Relaxed structures: amorphous As31Sb29Se40

A learned potential made each cell by melting and quenching, and DFT then relaxed it at 0 K.

A cell of the glass, with its volume free (As31Sb29Se40), relaxed in r2SCAN+rVV10:
100
Lattice="14.2875 0 0 0 14.2875 0 0 0 14.2875" pbc="T T T"
Se 13.197 1.869 0.067
As 3.648 2.942 0.538
As 11.079 2.91 0.486
Se 0.571 4.21 0.93
Se 13.55 7.858 0.864
Sb 7.787 10.393 0.87
Se 8.188 5.36 1.03
Sb 3.141 11.942 0.956
Sb 9.245 0.837 1.136
As 12.936 13.996 1.122
Sb 5.702 6.116 1.156
As 5.863 2.096 1.275
As 2.07 6.026 1.537
Se 10.019 8.963 1.518
As 5.69 12.755 1.544
Se 3.48 9.122 1.7
Se 11.477 4.606 2.153
Se 8.6 12.377 2.576
Se 1.7 0.967 2.702
As 3.364 4.194 2.658
Sb 9.089 6.931 2.974
As 11.536 0.3 3.088
As 1.095 3.288 3.131
Sb 5.188 0.483 3.328
As 10.891 12.206 3.413
Se 6.661 7.744 3.586
Se 0.137 10.344 3.603
Se 1.328 6.572 3.777
Sb 13.423 7.951 3.878
Sb 5.75 10.223 3.974
Se 7.623 0.502 4.425
Sb 10.387 3.337 4.437
As 0.715 13.927 4.48
As 7.914 4.429 4.741
As 12.997 0.954 5.079
Se 3.833 8.906 5.151
Sb 4.592 5.345 5.267
Se 4.688 2.718 5.581
As 3.854 12.679 5.603
Se 11.73 5.222 5.653
Se 11.201 10.132 5.901
As 0.136 10.495 6.025
As 7.346 11.107 5.989
Sb 10.211 12.542 6.015
As 8.798 7.894 6.189
Sb 7.181 2.327 6.268
Se 14.232 8.106 6.43
Sb 2.322 0.452 6.531
Se 2.399 5.14 6.65
Se 12.66 13.421 6.587
Sb 2.783 10.575 6.844
As 8.314 5.585 6.924
Se 10.311 1.964 6.952
As 5.895 12.905 7.026
As 5.976 6.21 7.392
As 7.169 9.253 7.622
Se 14.073 2.92 7.773
Sb 11.618 3.934 7.943
Sb 10.715 8.518 7.915
Se 1.206 13.381 8.447
As 3.116 3.938 8.651
As 5.609 4.287 8.813
Sb 3.177 7.612 8.817
Se 5.192 11.761 9.021
As 9.003 10.224 9.072
Se 13.728 9.876 9.212
Sb 13.892 0.975 9.489
Se 8.695 13.731 9.466
Sb 8.562 2.042 9.749
Se 8.71 6.171 10.094
Se 2.238 5.59 10.197
Sb 1.875 9.764 10.342
Sb 13.18 7.305 10.507
Se 5.159 8.202 10.461
Se 5.408 1.135 10.584
Sb 12.588 11.847 10.579
Sb 6.613 13.028 10.886
Se 10.922 2.081 10.987
Sb 6.221 5.824 10.98
Se 1.422 1.946 11.08
Sb 8.58 8.752 11.294
Sb 2.561 13.909 11.392
As 7.052 2.302 11.991
As 11.239 8.513 11.97
As 0.935 8.018 12.121
Se 0.225 12.673 12.112
Sb 10.386 4.177 12.377
Se 12.796 5.186 12.379
As 11.89 10.643 12.889
Se 8.556 11.201 12.853
Se 4.052 11.033 12.974
As 7.952 0.266 13.078
Se 4.581 4.696 13.484
As 3.889 8.699 13.731
Sb 0.065 9.973 13.715
Se 6.269 8.021 13.759
Se 2.411 14.214 13.93
As 5.67 0.154 14.039
Sb 11.335 6.932 14.185
Se 10.924 13.46 14.245

A cell of the glass, with its volume free (As31Sb29Se40), relaxed in r2SCAN+rVV10:
100
Lattice="14.2228 0 0 0 14.2228 0 0 0 14.2228" pbc="T T T"
Se 1.083 8.648 0.126
Sb 1.848 14.053 0.348
As 0.382 10.889 0.438
As 10.043 5.798 0.503
Sb 7.001 8.814 0.645
Se 4.898 10.233 0.639
Se 10.289 1.234 0.791
Se 3.158 5.977 1.161
Se 6.959 13.968 1.191
As 12.515 1.627 1.613
As 12.506 9.959 1.553
Sb 5.555 5.238 1.95
As 12.802 7.557 2.007
Se 9.45 11.838 2.078
Sb 5.098 1.335 2.154
Sb 10.038 7.925 2.19
As 12.224 4.014 2.255
Se 1.421 2.494 2.729
Sb 8.985 0.135 2.792
Se 6.671 7.38 2.903
Se 3.375 13.846 2.908
Se 8.535 3.657 3.321
Sb 4.735 10.342 3.368
As 13.164 12.631 3.428
As 3.442 8.003 3.547
As 11.201 11.047 3.479
Se 2.243 11.142 3.531
As 0.128 4.418 3.555
As 12.33 0.665 3.911
As 10.801 3.672 4.254
As 0.53 1.133 4.504
Se 4.794 4.855 4.542
As 1.426 9.052 4.483
As 10.532 6.078 4.782
As 12.839 6.79 5.061
As 4.8 7.155 5.421
Se 8.23 9.289 5.404
Se 6.515 13.698 5.382
As 13.948 3.139 5.721
Sb 7.401 3.284 5.683
Se 13.754 12.216 5.71
Sb 4.514 1.142 6.008
As 12.267 9.063 5.984
As 1.598 5.98 6.134
Se 9.917 12.357 6.308
Se 9.547 1.859 6.393
Se 4.555 10.686 6.373
As 2.028 3.599 6.528
As 7.622 5.768 6.796
Sb 2.243 9.523 7.05
Sb 2.608 13.377 7.021
As 10.018 6.022 7.169
Sb 12.037 13.565 7.219
As 13.647 6.08 7.337
Sb 9.952 8.721 7.301
Sb 6.439 9.117 7.334
Sb 8.172 14.055 7.377
As 3.31 7.06 7.468
Se 13.545 8.423 7.981
Se 0.747 0.612 8.19
As 5.718 1.721 8.365
Se 4.874 3.976 8.481
Se 7.55 11.131 8.707
Se 12.737 11.684 8.933
Sb 1.932 2.75 9.117
Sb 11.599 3.664 9.07
Se 3.918 12.847 9.23
Sb 6.997 5.256 9.35
Se 8.587 3.24 9.455
As 4.243 0.795 10.151
As 14.017 3.913 10.243
Se 11.521 1.339 10.308
Se 5.209 8.75 10.344
Se 1.583 9.662 10.401
Sb 10.605 11.689 10.538
Sb 8.565 8.441 10.784
Se 11.1 9.116 10.789
Sb 5.996 11.123 10.79
Se 11.239 5.345 11.093
Sb 1.049 12.193 11.061
Se 2.651 6.452 11.244
Se 8.323 0.004 11.368
Sb 13.781 6.297 11.623
Sb 8.847 2.473 11.971
Se 1.056 0.954 12.11
Sb 5.88 0.272 12.344
Sb 13.143 2.353 12.25
Sb 3.078 8.846 12.352
Se 8.021 10.424 12.37
Sb 8.498 6.053 12.538
As 13.395 10.888 12.512
Se 6.318 2.84 12.6
Se 11.719 12.615 12.718
Se 2.933 12.223 12.965
Sb 2.812 4.644 13.148
Se 6.146 6.744 13.504
Se 0.245 4.857 13.76
As 11.949 7.201 13.91
Se 3.704 1.615 14.148
As 10.753 9.373 14.166

A cell of the glass, with its volume free (As31Sb29Se40), relaxed in r2SCAN+rVV10:
100
Lattice="14.2913 0 0 0 14.2913 0 0 0 14.2913" pbc="T T T"
Se 4.328 1.973 0.019
Sb 8.126 8.694 0.024
As 10.927 8.589 0.113
Sb 11.008 4.757 0.342
Sb 2.827 10.02 0.315
Se 13.997 11.986 0.335
Se 0.815 8.335 0.673
Se 9.765 2.53 0.829
As 0.646 4.427 0.782
Se 5.123 12.761 0.801
Sb 9.792 12.203 0.917
Sb 6.905 0.415 1.1
Sb 12.281 13.786 1.262
Se 8.27 6.455 1.431
Sb 5.829 5.533 1.623
Se 11.219 9.899 2.131
As 12.965 4.099 2.197
As 2.347 3.742 2.429
Sb 1.99 1.083 2.486
Se 7.447 10.09 2.519
Sb 13.799 10.735 2.608
As 2.834 7.047 2.79
Se 8.616 13.682 2.79
As 4.434 8.947 2.881
Se 6.703 3.492 3.002
As 12.432 1.918 3.327
Se 12.788 12.754 3.769
As 5.083 6.8 3.879
Se 4.177 0.9 3.978
Sb 10.306 7.335 4.046
As 13.511 5.386 4.18
Se 2.571 12.019 4.257
As 4.729 3.214 4.367
As 8.578 9.392 4.385
As 0.255 1.588 4.529
As 1.133 3.935 4.63
Se 1.42 7.874 4.56
As 9.796 11.389 5.028
Sb 3.253 9.668 5.246
Sb 11.48 3.515 5.282
Se 8.659 5.951 5.56
Se 11.981 8.375 5.741
Se 10.107 1.118 6.027
Sb 7.789 12.944 6.018
Se 6.012 10.948 6.071
Sb 7.155 8.085 6.284
As 2.287 13.314 6.275
As 5.951 2.863 6.498
Se 0.413 10.013 6.656
Sb 2.887 5.708 6.952
Sb 10.848 10.257 7.154
As 4.655 13.766 7.178
Se 5.527 5.097 7.261
As 13.123 3.329 7.388
As 12.847 13.586 7.362
As 4.037 1.824 7.721
As 0.035 1.231 7.818
Se 14.268 6.569 7.767
As 1.847 11.511 7.939
Se 8.858 8.841 8.148
Sb 10.45 5.85 8.281
Se 3.572 7.868 8.318
As 9.834 1.528 8.356
Se 8.118 12.723 8.622
Sb 1.128 8.631 8.843
Sb 6.269 10.889 8.808
As 11.342 3.375 9.021
Se 2.411 4.114 8.992
As 14.015 12.117 9.022
Se 8.215 5.04 9.329
As 4.222 12.631 9.322
As 11.433 14.111 9.336
Se 5.38 1.994 9.756
Sb 0.147 5.036 9.904
As 11.97 8.982 9.959
As 13.354 1.218 10.138
Se 11.571 6.686 10.669
Se 0.496 13.651 10.715
Sb 5.026 4.398 10.785
Se 10.171 10.248 10.937
Sb 5.773 13.716 11.22
Se 1.492 6.726 11.441
Sb 4.764 9.305 11.535
Se 1.533 2.513 11.804
As 13.476 9.848 11.775
Se 6.607 11.164 11.816
Sb 8.767 5.255 11.864
Se 7.666 7.555 11.905
Se 2.692 10.824 12.101
Se 6.846 3.69 12.589
Sb 10.065 1.587 12.675
Se 12.416 3.73 12.677
Se 12.005 14.243 12.77
Sb 13.744 7.453 12.93
As 11.418 10.593 12.98
Sb 3.233 3.993 13.063
Sb 3.637 13.906 13.255
Se 8.417 13.857 13.342
Sb 14.194 2.146 13.815
Se 4.658 8.28 13.928

A cell of the glass, with its volume free (As31Sb29Se40), relaxed in r2SCAN+rVV10:
100
Lattice="14.3761 0 0 0 14.3761 0 0 0 14.3761" pbc="T T T"
Sb 8.719 0.93 0.008
Sb 6.121 3.01 0.255
Sb 1.942 3.484 0.288
As 7.868 10.771 0.428
Sb 10.194 5.17 0.522
Se 3.176 8.154 0.842
As 2.931 12.121 0.832
As 12.862 5.266 0.988
As 13.775 2.985 1.176
As 10.162 7.839 1.298
Se 14.237 9.842 1.292
Sb 2.743 0.297 1.534
Sb 4.678 6.136 1.567
Sb 11.832 0.656 1.799
As 9.954 11.082 1.797
Se 13.897 13.512 1.887
Se 9.746 13.432 2.305
As 5.248 0.603 2.62
Se 2.805 4.62 2.566
Se 9.869 3.829 2.731
As 4.239 9.337 2.692
As 2.351 10.923 2.987
As 5.545 12.567 3.042
Sb 0.136 6.822 3.088
Sb 7.415 4.487 3.23
Sb 12.801 10.851 3.207
Se 7.805 7.068 3.471
As 8.319 10.455 3.575
Sb 0.216 2.856 3.799
Se 12.416 8.253 3.797
As 2.376 14.224 4.218
As 3.61 7.681 4.535
As 4.093 1.583 4.569
As 13.171 4.912 4.608
As 3.694 12.181 4.637
As 7.545 12.667 4.55
Se 12.887 1.076 4.845
Se 1.329 8.077 5.052
Se 8.858 1.822 5.284
Se 9.944 9.89 5.306
Se 0.044 11.404 5.315
Sb 9.334 7.292 5.58
As 6.324 9.448 5.71
Sb 0.27 13.86 6.004
Se 10.701 12.895 6.116
As 5.58 0.693 6.348
Se 4.067 9.108 6.421
Sb 7.9 3.89 6.49
As 6.611 11.712 6.632
Se 14.301 4.913 6.713
Sb 3.603 3.91 6.907
Sb 10.244 0.821 7.238
As 13.155 8.778 7.169
Se 7.497 8.008 7.264
Se 2.096 1.894 7.699
Sb 9.142 11.524 7.708
As 5.821 2.674 7.785
Sb 3.543 14.083 7.785
Sb 12.416 6.325 7.919
Se 8.177 14.165 8.572
Se 9.432 3.55 8.749
As 0.698 8.499 8.832
Se 11.48 9.461 8.767
As 4.815 6.734 8.939
Se 3.022 5.15 9.113
Se 13.12 1.391 9.243
Sb 8.734 5.966 9.382
Se 3.82 10.308 9.461
Se 0.264 12.24 9.455
Se 13.992 6.633 9.96
Se 4.772 14.1 10.083
Se 11.042 12.724 10.294
Sb 0.31 3.14 10.421
Se 6.344 5.476 10.381
As 3.417 8.166 10.506
Sb 13.679 10.037 10.532
Se 7.138 8.833 10.609
Sb 9.552 0.422 10.772
Sb 13.299 13.862 10.984
As 6.961 11.208 11.151
Sb 3.998 1.925 11.275
Sb 3.074 11.681 11.543
Se 9.998 6.031 11.622
Se 1.535 1.362 11.971
Se 12.715 3.582 12.021
Sb 9.853 8.614 12.06
As 7.714 13.781 12.441
Sb 5.33 8.287 12.454
Se 1.488 9.793 12.493
As 8.894 11.635 12.733
Se 7.984 3.029 12.871
As 13.384 5.72 12.994
As 5.273 10.927 12.961
Se 1.411 5.509 13.112
Se 4.765 0.914 13.531
Se 11.188 0.913 13.618
Se 4.815 5.009 13.595
Se 11.726 8.471 13.924
Sb 0.419 11.871 14.148
As 8.185 8.35 14.193

A cell of the glass, with its volume free (As31Sb29Se40), relaxed in r2SCAN+rVV10:
100
Lattice="14.3171 0 0 0 14.3171 0 0 0 14.3171" pbc="T T T"
Sb 7.465 3.17 0.021
Se 9.029 13.98 0.244
Se 0.456 2.985 0.452
As 5.637 0.353 0.736
Se 12.439 6.318 0.666
Se 4.465 6.512 0.975
Se 9.078 9.257 1.1
As 12.834 8.613 1.27
Se 10.815 3.103 1.429
As 5.862 12.33 1.573
Sb 0.528 14.276 1.745
Sb 10.9 0.521 1.884
Se 0.77 8.412 2.116
As 3.392 2.924 2.243
As 1.678 10.701 2.389
Sb 13.182 3.648 2.454
Sb 9.714 6.593 2.504
Sb 6.903 3.566 2.799
As 7.964 12.719 2.752
As 5.248 1.431 2.948
As 4.595 4.993 2.881
Se 14.044 11.999 2.904
As 11.511 8.448 3.369
As 8.285 10.398 3.357
As 10.771 10.796 3.419
Se 13.417 1.218 3.573
Se 7.692 7.214 4.062
Se 4.697 9.223 4.314
Sb 1.892 2.674 4.532
Se 10.731 5.198 4.659
Se 2.857 0.276 4.772
Sb 2.124 9.548 4.818
Se 0.394 5.991 4.914
As 7.462 0.315 5.103
As 5.79 12.825 5.519
Sb 4.833 6.985 5.646
Sb 12.565 7.521 5.77
Se 13.7 9.942 5.777
As 11.556 11.111 5.831
As 1.16 13.288 5.965
As 7.684 11.298 6.124
Sb 8.932 6.4 6.203
Se 3.405 3.918 6.29
As 9.215 13.243 6.255
Se 2.664 11.52 6.497
Sb 12.349 0.336 6.578
Se 7.249 4.408 6.638
Sb 10.179 2.482 6.791
Se 10.333 9.31 6.758
As 6.37 1.519 6.986
Sb 1.422 5.354 7.199
Se 14.131 2.073 7.447
Se 6.6 7.912 7.399
Se 2.916 7.504 7.468
As 5.211 13.804 7.787
Sb 5.083 9.802 8.331
Se 11.37 4.083 8.435
Sb 1.19 14.302 8.449
As 8.262 1.8 8.551
As 7.508 10.822 8.569
Se 13.177 13.088 8.556
As 9.048 13.823 8.644
Sb 5.747 5.1 8.757
Sb 13.183 7.181 9.206
Se 4.587 2.792 9.428
As 6.883 13.013 9.403
Se 10.583 7.129 9.539
Se 13.347 9.714 9.592
Sb 12.015 1.894 9.786
Sb 10.767 9.816 9.894
Se 1.979 11.668 10.201
Se 7.594 4.973 10.521
Sb 2.542 8.201 10.823
Se 5.049 8.907 10.757
Se 14.126 2.355 11.333
As 5.678 1.997 11.424
Se 10.979 12.791 11.431
Se 2.957 5.665 11.473
Sb 4.237 12.42 11.473
Se 13.644 6.373 11.648
As 3.575 0.713 11.711
Se 10.338 2.45 11.818
Se 8.315 8.842 11.86
Sb 9.047 0.198 11.961
Sb 0.683 12.844 12.191
Sb 11.171 6.533 12.425
Sb 6.045 5.891 12.463
As 10.583 9.204 12.578
Se 13.767 10.791 13.157
As 12.818 2.461 13.32
As 5.014 3.53 13.288
Se 2.453 8.81 13.341
Se 6.649 11.749 13.613
Sb 11.501 11.904 13.82
As 2.816 12.344 13.77
Sb 2.189 6.305 13.954
Sb 6.886 9.178 14.035
Se 8.124 5.703 14.127
As 3.309 0.446 14.163
As 12.766 0.031 14.314

A cell of the glass, with its volume free (As31Sb29Se40), relaxed in r2SCAN+rVV10:
100
Lattice="14.4064 0 0 0 14.4064 0 0 0 14.4064" pbc="T T T"
Sb 2.4 7.639 0.038
Se 3.319 12.435 0.096
As 6.696 13.566 0.36
Sb 3.924 3.567 0.462
As 1.296 3.346 0.882
Se 11.332 6.568 0.888
Sb 10.921 10.113 1
Se 0.724 9.865 1.061
Se 11.89 12.554 1.139
Sb 12.472 3.376 1.199
As 7.763 3.994 1.174
Sb 1.541 13.786 1.525
As 7.217 10.273 1.632
As 8.408 0.371 1.776
As 6.147 5.798 1.938
Se 1.584 6.168 2.128
As 5.894 12.282 2.345
As 6.71 2.111 2.405
Se 3.44 0.646 2.716
Se 7.826 7.308 2.802
Se 4.418 8.896 2.799
As 12.598 8.959 2.811
Sb 2.512 10.727 2.857
Se 10.781 2.407 3.113
Sb 10.041 6.008 3.208
As 11.457 13.092 3.441
Sb 1.931 2.649 3.467
Se 14.361 0.977 3.729
As 9.524 11.598 3.65
As 7.713 13.348 3.746
Sb 13.296 11.233 4.045
Sb 2.9 7.19 4.121
As 7.731 3.431 4.252
Se 10.872 8.207 4.362
Se 1.341 9.217 4.625
Se 5.534 4.148 4.976
Sb 12.387 2.091 5.107
Se 13.526 4.411 5.209
As 8.448 1.536 5.686
Se 5.128 0.142 5.799
Sb 9.856 11.203 6.325
As 7.599 8.347 6.397
Se 12.41 10.537 6.407
As 8.569 6.035 6.463
Se 1.739 2.129 6.683
Se 14.185 7.305 6.801
Se 1.895 12.808 6.827
Se 10.441 13.659 6.872
As 5.365 7.361 6.974
As 6.473 1.61 7.134
As 6.355 5.056 7.104
Se 9.712 2.943 7.224
Sb 13.132 13.443 7.213
Sb 12.903 5.26 7.624
Sb 3.367 0.364 7.747
As 2.319 4.126 7.925
Se 2.637 9.227 7.972
Se 13.214 1.342 8.612
As 8.158 8.719 8.818
As 7.404 14.401 8.771
Se 4.873 12.032 8.891
Sb 0.336 8.542 9.014
Sb 2.341 11.487 9.107
Sb 9.787 1.163 9.235
Sb 8.938 6.162 9.194
As 0.344 4.336 9.446
As 5.812 7.963 9.402
Se 13.18 12.156 9.489
Se 3.834 3.236 9.591
Se 6.541 5.822 10.247
Se 11.848 7.418 10.317
Sb 1.709 6.453 10.381
As 6.019 0.882 10.613
As 7.821 11.878 10.628
Se 1.792 14.349 10.701
Se 8.837 3.045 10.805
Sb 13.539 14.393 10.773
Sb 10.864 9.704 11.185
Sb 5.361 12.805 11.327
Sb 2.116 2.45 11.462
Sb 11.542 5.001 11.655
Se 9.355 13.243 11.752
Se 2.435 9.564 11.936
Sb 7.877 1.333 12.525
Se 8.908 8.525 12.469
Sb 0.142 7.256 12.671
As 7.36 10.376 12.679
Se 3.989 1.653 13.14
Se 13.743 4.763 13.054
Se 3.964 5.703 13.176
Se 12.41 10.15 13.225
Sb 1.265 11.346 13.3
Se 6.832 3.756 13.39
As 9.839 5.594 13.703
Se 10.534 3.223 13.853
Sb 6.335 6.859 13.882
As 0.944 1.246 14.088
Se 12.95 1.131 14.374
As 5.533 9.465 14.391
As 8.446 11.785 14.402
